Relaxed structures from a DFT study of Sn on Si's site in Si (Fd-3m)

They can include metastable forms and reference structures, such as a clean host or a free molecule. Learned potentials proposed many of the starting structures, and made any amorphous part.

A periodic cell (Si255Sn), relaxed in HSE06:
256
Lattice="-10.8781 10.8781 10.8781 10.8781 -10.8781 10.8781 10.8781 10.8781 -10.8781" pbc="T T T"
Si 9.518 9.519 -9.518
Si 10.883 8.164 -8.159
Si 8.158 10.878 -8.158
Si 9.528 6.809 -6.798
Si 6.798 9.519 -6.799
Si 5.442 5.444 -5.436
Si 10.88 5.441 -5.439
Si 8.16 8.16 -5.439
Si 8.156 13.597 -5.441
Si 4.081 4.104 -4.055
Si 9.522 4.082 -4.077
Si 6.801 6.803 -4.077
Si 12.238 6.799 -4.08
Si 4.078 9.519 -4.079
Si 9.518 9.519 -4.08
Si 6.788 12.239 -4.089
Si 4.078 14.957 -4.079
Si 5.442 2.722 -2.714
Si 10.879 2.719 -2.718
Si 8.159 5.44 -2.718
Si 13.597 5.423 -2.735
Si 2.719 5.455 -2.703
Si 5.438 8.16 -2.718
Si 10.878 8.159 -2.719
Si 2.719 10.878 -2.719
Si 8.142 10.878 -2.735
Si 5.437 13.597 -2.721
Si 2.719 16.301 -2.703
Si 4.08 1.361 -1.358
Si 14.957 1.359 -1.359
Si 1.36 4.08 -1.359
Si 6.801 4.082 -1.356
Si 12.238 4.078 -1.36
Si 9.519 6.8 -1.358
Si 14.959 6.774 -1.384
Si 1.36 9.519 -1.36
Si 6.798 9.519 -1.36
Si 4.078 12.237 -1.359
Si 9.493 12.24 -1.384
Si 1.358 20.395 -1.358
Si 9.528 1.36 -1.35
Si 4.08 6.809 -1.35
Si 1.359 14.947 -1.349
Si -0.001 0 0.001
Si 5.439 0 0.001
Si 10.883 -0.001 0.006
Si 16.311 0.001 0.006
Si 2.719 2.72 0.001
Si 8.16 2.719 0.002
Si 13.597 2.719 0
Si 0.001 5.437 0.001
Si 5.438 5.441 0.002
Si 10.878 5.439 0.001
Si 16.32 5.434 -0.003
Si 13.6 8.125 -0.033
Si 2.718 8.164 0.006
Si 8.158 8.159 0.001
Si 0 10.878 0
Si 5.438 10.878 0
Si 10.845 10.881 -0.033
Si 2.72 13.592 0.006
Si 8.153 13.601 -0.003
Si 0 16.316 0.002
Si 4.076 -1.357 1.36
Si 9.518 -1.359 1.36
Si 14.954 -1.36 1.363
Si 1.362 1.357 1.36
Si 6.798 1.359 1.36
Si 12.24 1.36 1.363
Si 17.676 1.359 1.36
Si -1.35 4.069 1.359
Si 4.078 4.079 1.36
Si 9.518 4.079 1.361
Si 14.958 4.078 1.358
Si 1.36 6.799 1.36
Si 6.798 6.799 1.361
Si 12.24 6.797 1.362
Si -1.359 9.517 1.358
Si 4.079 9.521 1.362
Si 9.516 9.521 1.362
Si 1.359 12.235 1.363
Si 6.797 12.239 1.359
Si -1.359 14.958 1.361
Si 4.078 14.957 1.36
Si 1.36 17.677 1.36
Si 5.433 -2.714 2.72
Si 10.877 -2.719 2.719
Si 16.317 -2.719 2.72
Si 2.719 0 2.72
Si 8.158 0 2.72
Si 13.597 0 2.72
Si 0.005 2.714 2.72
Si 5.433 2.714 2.719
Si 10.877 2.719 2.72
Si 16.317 2.719 2.719
Si -2.704 5.423 2.72
Si 2.719 5.439 2.72
Si 8.142 5.423 2.72
Si 13.597 5.434 2.72
Si 10.844 8.125 2.723
Si 0 8.158 2.719
Si 5.438 8.158 2.72
Si -2.715 10.878 2.72
Si 2.719 10.878 2.72
Si 8.153 10.878 2.72
Si 0 13.598 2.72
Si 5.438 13.598 2.719
Si -2.704 16.333 2.72
Si 2.719 16.317 2.72
Si 4.078 -4.079 4.079
Si 9.518 -4.078 4.078
Si 14.958 -4.078 4.081
Si 1.362 -1.357 4.08
Si 6.798 -1.359 4.079
Si 12.24 -1.36 4.077
Si -1.36 1.359 4.079
Si 4.076 1.357 4.08
Si 9.518 1.359 4.079
Si 14.954 1.36 4.077
Si -4.08 4.078 4.079
Si 1.36 4.079 4.079
Si 6.788 4.069 4.08
Si 12.236 4.078 4.081
Si -1.36 6.799 4.078
Si 4.078 6.799 4.079
Si 9.493 6.774 4.082
Si 14.955 6.796 4.077
Si -4.077 9.521 4.077
Si 1.359 9.521 4.077
Si 6.797 9.517 4.081
Si -1.359 12.24 4.081
Si 4.079 12.235 4.077
Si 9.515 12.236 4.077
Si -4.055 14.982 4.082
Si 1.36 14.958 4.079
Si 12.136 9.417 4.181
Si 10.878 -5.439 5.439
Si 2.719 -2.72 5.439
Si 8.16 -2.719 5.437
Si 13.598 -2.719 5.44
Si -0.001 0 5.439
Si 5.439 0 5.439
Si 10.883 0.001 5.434
Si 16.311 -0.001 5.434
Si 2.719 2.72 5.439
Si 8.157 2.718 5.439
Si 13.597 2.719 5.44
Si -5.44 5.439 5.439
Si 0 5.441 5.437
Si 5.437 5.437 5.439
Si 10.875 5.434 5.442
Si -2.72 8.159 5.439
Si 2.72 8.164 5.434
Si 8.153 8.156 5.442
Si 0 10.879 5.44
Si 5.438 10.878 5.44
Si -2.715 13.601 5.442
Si 2.718 13.592 5.434
Si 5.438 16.316 5.437
Si 13.594 8.125 5.473
Si -5.406 10.881 5.472
Si 10.844 10.875 5.473
Si 6.801 -4.081 6.795
Si 12.238 -4.078 6.799
Si 4.08 -1.361 6.797
Si 9.528 -1.36 6.789
Si 1.358 1.361 6.797
Si 6.799 1.359 6.798
Si 12.238 1.359 6.799
Si -1.362 4.082 6.795
Si 4.078 4.08 6.798
Si 9.516 4.076 6.801
Si -4.081 6.8 6.798
Si 1.359 6.809 6.789
Si 6.795 6.797 6.801
Si 12.235 6.774 6.824
Si -6.801 9.521 6.801
Si -1.359 9.519 6.799
Si 4.078 9.519 6.799
Si 9.493 9.516 6.824
Si -4.055 12.24 6.824
Si 1.36 12.238 6.799
Si 6.798 12.237 6.799
Si 4.08 14.947 6.789
Si 8.174 0 8.143
Si 2.719 5.455 8.143
Si 10.878 -8.159 8.159
Si 8.159 -5.44 8.158
Si 5.441 -2.722 8.154
Si 10.88 -2.719 8.157
Si 2.719 0 8.154
Si -0.003 2.722 8.154
Si 5.438 2.719 8.159
Si 10.878 2.718 8.16
Si -2.721 5.44 8.158
Si 8.157 5.438 8.16
Si -5.44 8.159 8.159
Si 0 8.161 8.157
Si 5.437 8.159 8.16
Si 10.875 8.156 8.164
Si -8.159 10.878 8.164
Si -2.704 10.878 8.175
Si 2.719 10.878 8.159
Si 8.142 10.878 8.175
Si 5.438 13.596 8.157
Si 9.518 -9.519 9.519
Si 6.801 -6.802 9.516
Si 9.522 -4.081 9.516
Si 1.361 -1.358 9.516
Si 6.823 -1.362 9.494
Si 4.077 1.358 9.516
Si 9.519 1.359 9.518
Si -4.084 4.082 9.516
Si 1.357 4.104 9.494
Si 6.797 4.078 9.52
Si -6.8 6.799 9.519
Si -1.362 6.803 9.516
Si 4.078 6.8 9.518
Si 9.516 6.797 9.522
Si -4.08 9.519 9.519
Si 1.36 9.519 9.519
Si 6.788 9.518 9.529
Si 5.472 -0.003 10.845
Si 2.716 2.753 10.845
Si 8.16 -8.16 10.879
Si 8.163 -2.722 10.876
Si 8.158 2.719 10.879
Si -5.441 5.441 10.879
Si -0.003 5.444 10.875
Si 5.438 5.439 10.879
Si -8.159 8.158 10.879
Si -2.722 8.161 10.879
Si 2.719 8.159 10.878
Si 8.156 8.159 10.88
Si 4.18 -1.461 12.137
Si 1.259 1.46 12.138
Si 6.823 -4.104 12.236
Si 6.801 1.358 12.24
Si -1.385 4.104 12.236
Si 4.077 4.082 12.24
Si -4.09 6.809 12.237
Si 1.358 6.801 12.237
Si 6.799 6.8 12.239
Si 5.472 -2.753 13.595
Sn 2.719 -0.001 13.598
Si -0.034 2.753 13.595
Si 5.472 2.753 13.601
Si 2.719 5.444 13.598
Si -2.736 5.455 13.598
Si -4.081 4.08 14.957
Si 1.361 4.082 14.956
Si 4.179 1.46 15.058
Si -2.72 2.719 16.317
Si 2.722 2.753 16.351
Si 1.361 1.358 17.68
Si -1.359 4.078 17.676

A periodic cell (Si255Sn), relaxed in DD-r2SCAN (8.5% exact exchange):
256
Lattice="-10.8755 10.8755 10.8755 10.8755 -10.8755 10.8755 10.8755 10.8755 -10.8755" pbc="T T T"
Si 9.515 9.517 -9.515
Si 10.88 8.162 -8.157
Si 8.156 10.876 -8.156
Si 9.525 6.807 -6.796
Si 6.796 9.517 -6.797
Si 5.44 5.443 -5.434
Si 10.876 5.439 -5.438
Si 8.157 8.159 -5.438
Si 8.154 13.594 -5.439
Si 4.079 4.103 -4.053
Si 9.519 4.081 -4.076
Si 6.798 6.801 -4.076
Si 12.235 6.797 -4.079
Si 4.077 9.517 -4.078
Si 9.515 9.517 -4.079
Si 6.786 12.236 -4.088
Si 4.076 14.953 -4.078
Si 5.44 2.722 -2.713
Si 10.876 2.718 -2.717
Si 8.157 5.439 -2.717
Si 13.593 5.422 -2.734
Si 2.718 5.454 -2.703
Si 5.436 8.159 -2.717
Si 10.875 8.157 -2.719
Si 2.718 10.876 -2.718
Si 8.14 10.875 -2.734
Si 5.435 13.594 -2.72
Si 2.718 16.298 -2.703
Si 4.079 1.361 -1.357
Si 14.952 1.359 -1.359
Si 20.39 1.358 -1.358
Si 1.359 4.079 -1.358
Si 6.798 4.081 -1.355
Si 12.235 4.077 -1.359
Si 17.674 4.075 -1.361
Si 9.516 6.798 -1.358
Si 14.955 6.773 -1.383
Si 1.359 9.517 -1.359
Si 6.795 9.517 -1.359
Si 4.077 12.235 -1.359
Si 9.491 12.237 -1.383
Si 6.792 14.956 -1.361
Si 4.076 17.672 -1.358
Si 1.357 20.39 -1.357
Si 9.525 1.36 -1.349
Si 4.078 6.807 -1.349
Si 1.358 14.944 -1.349
Si -0.001 0 0.001
Si 5.437 0 0.001
Si 10.88 -0.001 0.006
Si 16.306 0.001 0.006
Si 2.718 2.719 0.001
Si 8.157 2.718 0.002
Si 13.594 2.718 0
Si 0.001 5.436 0.001
Si 5.436 5.439 0.002
Si 10.875 5.438 0.001
Si 16.315 5.433 -0.003
Si 13.596 8.124 -0.032
Si 2.717 8.162 0.006
Si 8.155 8.157 0.001
Si -0.001 10.875 0
Si 5.436 10.876 0
Si 10.842 10.878 -0.032
Si 2.718 13.589 0.006
Si 8.15 13.597 -0.003
Si -0.001 16.312 0.002
Si 4.075 -1.357 1.359
Si 9.515 -1.359 1.36
Si 14.95 -1.36 1.362
Si 1.361 1.357 1.36
Si 6.796 1.359 1.36
Si 12.236 1.36 1.362
Si 17.671 1.359 1.36
Si -1.351 4.069 1.359
Si 4.077 4.078 1.36
Si 9.515 4.077 1.361
Si 14.954 4.077 1.358
Si 1.359 6.797 1.36
Si 6.795 6.797 1.361
Si 12.236 6.795 1.362
Si -1.359 9.515 1.358
Si 4.078 9.519 1.362
Si 9.512 9.518 1.362
Si 1.358 12.233 1.362
Si 6.794 12.236 1.358
Si -1.36 14.954 1.361
Si 4.077 14.954 1.36
Si 1.359 17.673 1.36
Si 5.431 -2.713 2.72
Si 10.874 -2.718 2.719
Si 16.312 -2.718 2.72
Si 2.718 0 2.719
Si 8.155 0 2.719
Si 13.593 0 2.719
Si 0.004 2.713 2.72
Si 5.431 2.713 2.719
Si 10.874 2.718 2.72
Si 16.312 2.718 2.719
Si -2.704 5.422 2.719
Si 2.718 5.438 2.719
Si 8.14 5.422 2.719
Si 13.593 5.433 2.719
Si 10.841 8.124 2.722
Si -0.001 8.157 2.719
Si 5.436 8.156 2.72
Si -2.716 10.876 2.719
Si 2.718 10.876 2.719
Si 8.151 10.875 2.719
Si -0.001 13.595 2.72
Si 5.436 13.595 2.719
Si -2.704 16.329 2.719
Si 2.718 16.313 2.719
Si 4.077 -4.078 4.078
Si 9.515 -4.078 4.078
Si 14.954 -4.077 4.08
Si 1.361 -1.357 4.079
Si 6.796 -1.359 4.078
Si 12.236 -1.36 4.076
Si -1.361 1.359 4.078
Si 4.075 1.357 4.079
Si 9.515 1.359 4.078
Si 14.95 1.36 4.076
Si -4.079 4.078 4.078
Si 1.359 4.078 4.078
Si 6.786 4.068 4.08
Si 12.232 4.077 4.08
Si -1.36 6.797 4.078
Si 4.077 6.797 4.078
Si 9.491 6.773 4.081
Si 14.951 6.795 4.077
Si -4.077 9.518 4.077
Si 1.358 9.519 4.076
Si 6.794 9.515 4.08
Si -1.359 12.237 4.08
Si 4.078 12.232 4.076
Si 9.512 12.233 4.077
Si -4.055 14.978 4.081
Si 1.359 14.954 4.078
Si 12.133 9.416 4.179
Si 10.875 -5.438 5.438
Si 2.718 -2.719 5.438
Si 8.157 -2.719 5.436
Si 13.594 -2.718 5.439
Si -0.001 0 5.438
Si 5.437 0 5.438
Si 10.88 0.001 5.433
Si 16.307 -0.001 5.433
Si 2.717 2.719 5.438
Si 8.154 2.717 5.438
Si 13.593 2.718 5.438
Si -5.44 5.438 5.438
Si -0.001 5.439 5.436
Si 5.435 5.436 5.438
Si 10.871 5.433 5.441
Si -2.72 8.157 5.438
Si 2.718 8.162 5.433
Si 8.151 8.154 5.441
Si -0.001 10.876 5.438
Si 5.436 10.875 5.438
Si -2.715 13.597 5.441
Si 2.717 13.589 5.433
Si 5.436 16.312 5.436
Si 13.59 8.124 5.471
Si -5.406 10.879 5.471
Si 10.842 10.873 5.471
Si 9.516 -6.799 6.796
Si 6.798 -4.081 6.794
Si 12.235 -4.077 6.798
Si 4.079 -1.361 6.796
Si 9.525 -1.36 6.788
Si 1.357 1.361 6.796
Si 6.796 1.358 6.797
Si 12.234 1.359 6.798
Si -1.363 4.081 6.794
Si 4.076 4.079 6.797
Si 9.513 4.075 6.8
Si -4.081 6.799 6.796
Si 1.358 6.807 6.788
Si 6.792 6.795 6.8
Si 12.232 6.773 6.822
Si -6.8 9.518 6.8
Si -1.36 9.517 6.798
Si 4.077 9.516 6.798
Si 9.491 9.514 6.822
Si -4.055 12.237 6.822
Si 1.359 12.235 6.798
Si 6.795 12.234 6.798
Si 4.078 14.944 6.788
Si 8.171 0 8.142
Si 2.718 5.453 8.142
Si 10.875 -8.157 8.157
Si 8.157 -5.439 8.156
Si 5.44 -2.722 8.152
Si 10.876 -2.718 8.156
Si 2.718 0 8.153
Si -0.004 2.722 8.152
Si 5.436 2.718 8.157
Si 10.875 2.717 8.159
Si -2.721 5.439 8.156
Si 8.154 5.437 8.158
Si -5.44 8.157 8.157
Si -0.001 8.159 8.156
Si 5.435 8.157 8.159
Si 10.871 8.154 8.162
Si -8.158 10.876 8.162
Si -2.704 10.875 8.173
Si 2.718 10.876 8.157
Si 8.14 10.876 8.173
Si 5.436 13.593 8.156
Si 9.519 -4.08 9.514
Si 1.36 -1.358 9.514
Si 6.82 -1.361 9.492
Si 4.075 1.357 9.514
Si 9.516 1.358 9.516
Si 1.356 4.103 9.492
Si 6.795 4.077 9.518
Si -1.363 6.801 9.514
Si 4.076 6.798 9.516
Si 9.513 6.795 9.52
Si -4.079 9.517 9.517
Si 1.359 9.517 9.517
Si 6.786 9.515 9.526
Si 5.469 -0.003 10.843
Si 2.715 2.752 10.843
Si 8.157 -8.158 10.876
Si 8.16 -2.722 10.873
Si 8.156 2.718 10.877
Si -5.441 5.439 10.876
Si -0.004 5.443 10.873
Si 5.436 5.438 10.877
Si -8.158 8.156 10.876
Si -2.722 8.159 10.876
Si 2.717 8.157 10.876
Si 8.154 8.157 10.878
Si 4.177 -1.46 12.135
Si 1.258 1.46 12.135
Si 6.82 -4.103 12.233
Si 6.798 1.358 12.238
Si -1.385 4.103 12.233
Si 4.075 4.081 12.238
Si -4.089 6.807 12.235
Si 1.357 6.799 12.234
Si 6.796 6.798 12.237
Si 5.469 -2.751 13.592
Sn 2.718 0 13.595
Si -0.034 2.752 13.592
Si 5.469 2.752 13.598
Si 2.718 5.442 13.595
Si -2.736 5.453 13.595
Si -4.08 4.079 14.953
Si 1.36 4.081 14.952
Si 4.177 1.46 15.055
Si -2.72 2.718 16.313
Si 2.721 2.752 16.347
Si 1.36 1.358 17.676

A periodic cell (Si255Sn), relaxed in r2SCAN:
256
Lattice="-10.8885 10.8885 10.8885 10.8885 -10.8885 10.8885 10.8885 10.8885 -10.8885" pbc="T T T"
Si 9.526 9.528 -9.527
Si 10.893 8.172 -8.166
Si 8.165 10.889 -8.166
Si 9.536 6.815 -6.804
Si 6.804 9.528 -6.805
Si 5.446 5.449 -5.441
Si 10.889 5.446 -5.444
Si 8.167 8.168 -5.444
Si 8.163 13.61 -5.446
Si 4.084 4.108 -4.058
Si 9.53 4.085 -4.08
Si 6.806 6.809 -4.08
Si 12.25 6.805 -4.084
Si 4.082 9.528 -4.083
Si 9.526 9.529 -4.084
Si 6.794 12.25 -4.093
Si 4.081 14.971 -4.082
Si 5.446 2.725 -2.717
Si 10.889 2.722 -2.72
Si 8.166 5.446 -2.72
Si 13.609 5.428 -2.738
Si 2.721 5.46 -2.706
Si 5.443 8.168 -2.72
Si 10.888 8.167 -2.722
Si 2.721 10.889 -2.722
Si 8.149 10.888 -2.738
Si 5.441 13.61 -2.723
Si 2.721 16.317 -2.706
Si 4.084 1.363 -1.359
Si 9.536 1.362 -1.351
Si 14.97 1.361 -1.361
Si 20.414 1.36 -1.36
Si 1.361 4.084 -1.36
Si 6.806 4.085 -1.357
Si 12.249 4.082 -1.361
Si 17.695 4.079 -1.363
Si 4.083 6.815 -1.351
Si 9.528 6.807 -1.359
Si 14.972 6.781 -1.385
Si 1.36 9.528 -1.361
Si 6.803 9.529 -1.361
Si 4.082 12.249 -1.361
Si 9.502 12.252 -1.385
Si 1.359 14.962 -1.351
Si 6.8 14.974 -1.363
Si 4.081 17.693 -1.36
Si 1.358 20.414 -1.359
Si -0.001 0 0.001
Si 5.443 0 0.001
Si 10.893 -0.001 0.006
Si 16.326 0.001 0.006
Si 2.721 2.722 0.001
Si 8.167 2.722 0.002
Si 13.61 2.722 0
Si 0.001 5.443 0.001
Si 5.443 5.446 0.002
Si 10.888 5.444 0.001
Si 16.334 5.439 -0.003
Si 13.612 8.133 -0.033
Si 2.72 8.172 0.006
Si 8.165 8.167 0.001
Si -0.001 10.888 0
Si 5.443 10.889 0
Si 10.854 10.891 -0.033
Si 2.722 13.605 0.006
Si 8.16 13.613 -0.003
Si -0.001 16.331 0.002
Si 4.08 -1.359 1.361
Si 9.526 -1.361 1.362
Si 14.968 -1.362 1.364
Si 1.362 1.359 1.361
Si 6.804 1.361 1.362
Si 12.251 1.361 1.364
Si 17.692 1.361 1.362
Si -1.352 4.073 1.361
Si 4.082 4.083 1.362
Si 9.526 4.082 1.363
Si 14.972 4.082 1.36
Si 1.36 6.805 1.362
Si 6.803 6.805 1.363
Si 12.25 6.803 1.364
Si -1.361 9.526 1.36
Si 4.082 9.53 1.364
Si 9.524 9.529 1.364
Si 1.359 12.247 1.364
Si 6.802 12.251 1.36
Si -1.361 14.972 1.363
Si 4.082 14.972 1.362
Si 1.36 17.694 1.362
Si 5.437 -2.716 2.723
Si 10.887 -2.722 2.722
Si 16.332 -2.722 2.723
Si 2.721 0 2.723
Si 8.165 0 2.723
Si 13.609 0 2.723
Si 0.004 2.716 2.723
Si 5.437 2.716 2.722
Si 10.887 2.722 2.723
Si 16.332 2.722 2.722
Si -2.708 5.429 2.723
Si 2.721 5.444 2.723
Si 8.149 5.428 2.723
Si 13.609 5.44 2.723
Si 10.854 8.133 2.726
Si -0.001 8.166 2.722
Si 5.443 8.166 2.723
Si -2.719 10.889 2.723
Si 2.721 10.889 2.723
Si 8.161 10.888 2.723
Si -0.001 13.611 2.723
Si 5.443 13.611 2.722
Si -2.707 16.349 2.723
Si 2.721 16.333 2.723
Si 4.082 -4.083 4.083
Si 9.526 -4.082 4.083
Si 14.972 -4.081 4.085
Si 1.362 -1.359 4.084
Si 6.804 -1.361 4.083
Si 12.251 -1.361 4.081
Si -1.362 1.361 4.083
Si 4.079 1.359 4.084
Si 9.526 1.361 4.083
Si 14.968 1.361 4.081
Si -4.084 4.082 4.083
Si 1.36 4.083 4.083
Si 6.794 4.073 4.084
Si 12.247 4.082 4.085
Si -1.361 6.805 4.083
Si 4.082 6.805 4.083
Si 9.502 6.781 4.086
Si 14.968 6.803 4.082
Si -4.082 9.53 4.082
Si 1.359 9.53 4.081
Si 6.802 9.526 4.085
Si 4.082 12.247 4.081
Si 9.524 12.247 4.082
Si -1.36 12.251 4.085
Si -4.06 14.996 4.086
Si 1.36 14.972 4.083
Si 12.147 9.426 4.185
Si 10.888 -5.444 5.444
Si 2.721 -2.722 5.444
Si 8.167 -2.722 5.443
Si 13.61 -2.722 5.445
Si -0.001 0 5.444
Si 5.443 0 5.444
Si 10.893 0.001 5.439
Si 16.326 -0.001 5.439
Si 2.721 2.722 5.444
Si 8.164 2.72 5.444
Si 13.609 2.722 5.445
Si -5.446 5.444 5.444
Si -0.001 5.446 5.443
Si 5.441 5.443 5.444
Si 10.884 5.439 5.448
Si -2.723 8.167 5.444
Si 2.721 8.172 5.439
Si 8.16 8.163 5.448
Si -0.001 10.889 5.445
Si 5.443 10.888 5.445
Si -2.718 13.614 5.448
Si 2.72 13.605 5.439
Si 5.443 16.331 5.443
Si 13.606 8.133 5.478
Si -5.412 10.892 5.478
Si 10.854 10.886 5.478
Si 9.528 -6.807 6.804
Si 6.806 -4.085 6.802
Si 12.249 -4.082 6.806
Si 4.084 -1.363 6.804
Si 9.536 -1.362 6.796
Si 1.358 1.363 6.804
Si 6.804 1.36 6.805
Si 12.249 1.361 6.806
Si -1.364 4.085 6.802
Si 4.081 4.083 6.805
Si 9.524 4.079 6.808
Si -4.086 6.807 6.804
Si 1.359 6.815 6.796
Si 6.8 6.803 6.808
Si 12.246 6.781 6.83
Si -6.808 9.529 6.808
Si -1.361 9.528 6.806
Si 4.082 9.528 6.806
Si 9.502 9.525 6.83
Si 1.36 12.249 6.806
Si 6.803 12.248 6.806
Si -4.06 12.252 6.83
Si 4.083 14.962 6.796
Si 10.888 -8.167 8.167
Si 8.166 -5.446 8.166
Si 5.446 -2.725 8.162
Si 10.889 -2.722 8.165
Si 2.721 0 8.162
Si 8.181 0 8.151
Si -0.004 2.725 8.162
Si 5.442 2.722 8.167
Si 10.888 2.72 8.169
Si -2.725 5.446 8.165
Si 8.164 5.443 8.168
Si 2.721 5.46 8.151
Si -5.446 8.167 8.167
Si -0.001 8.168 8.165
Si 5.441 8.167 8.169
Si 10.884 8.164 8.172
Si -8.167 10.889 8.171
Si -2.707 10.888 8.183
Si 2.721 10.888 8.167
Si 8.149 10.889 8.183
Si 5.443 13.609 8.165
Si 9.53 -4.085 9.526
Si 1.362 -1.359 9.525
Si 6.829 -1.363 9.503
Si 4.08 1.359 9.525
Si 9.527 1.36 9.528
Si 1.358 4.108 9.503
Si 6.803 4.082 9.529
Si -1.364 6.809 9.526
Si 4.081 6.806 9.528
Si 9.524 6.803 9.532
Si -4.084 9.528 9.529
Si 1.36 9.528 9.528
Si 6.794 9.527 9.538
Si 8.167 -8.168 10.889
Si 8.17 -2.725 10.886
Si 5.476 -0.003 10.856
Si 8.165 2.722 10.89
Si 2.718 2.755 10.856
Si -5.447 5.446 10.889
Si -0.004 5.449 10.886
Si 5.443 5.444 10.89
Si -8.168 8.166 10.889
Si -2.725 8.168 10.889
Si 2.721 8.167 10.889
Si 8.164 8.167 10.891
Si 4.183 -1.462 12.148
Si 1.259 1.462 12.149
Si 6.829 -4.108 12.248
Si -1.387 4.108 12.248
Si -4.094 6.815 12.249
Si 1.358 6.807 12.249
Si 6.807 1.359 12.252
Si 4.08 4.086 12.252
Si 6.805 6.806 12.251
Si 5.476 -2.755 13.608
Sn 2.721 0 13.611
Si -0.034 2.755 13.608
Si 5.476 2.755 13.614
Si 2.721 5.449 13.611
Si -2.739 5.46 13.611
Si -4.085 4.083 14.971
Si 1.362 4.086 14.97
Si 4.183 1.463 15.074
Si -2.723 2.721 16.333
Si 2.724 2.755 16.366
Si 1.362 1.359 17.697
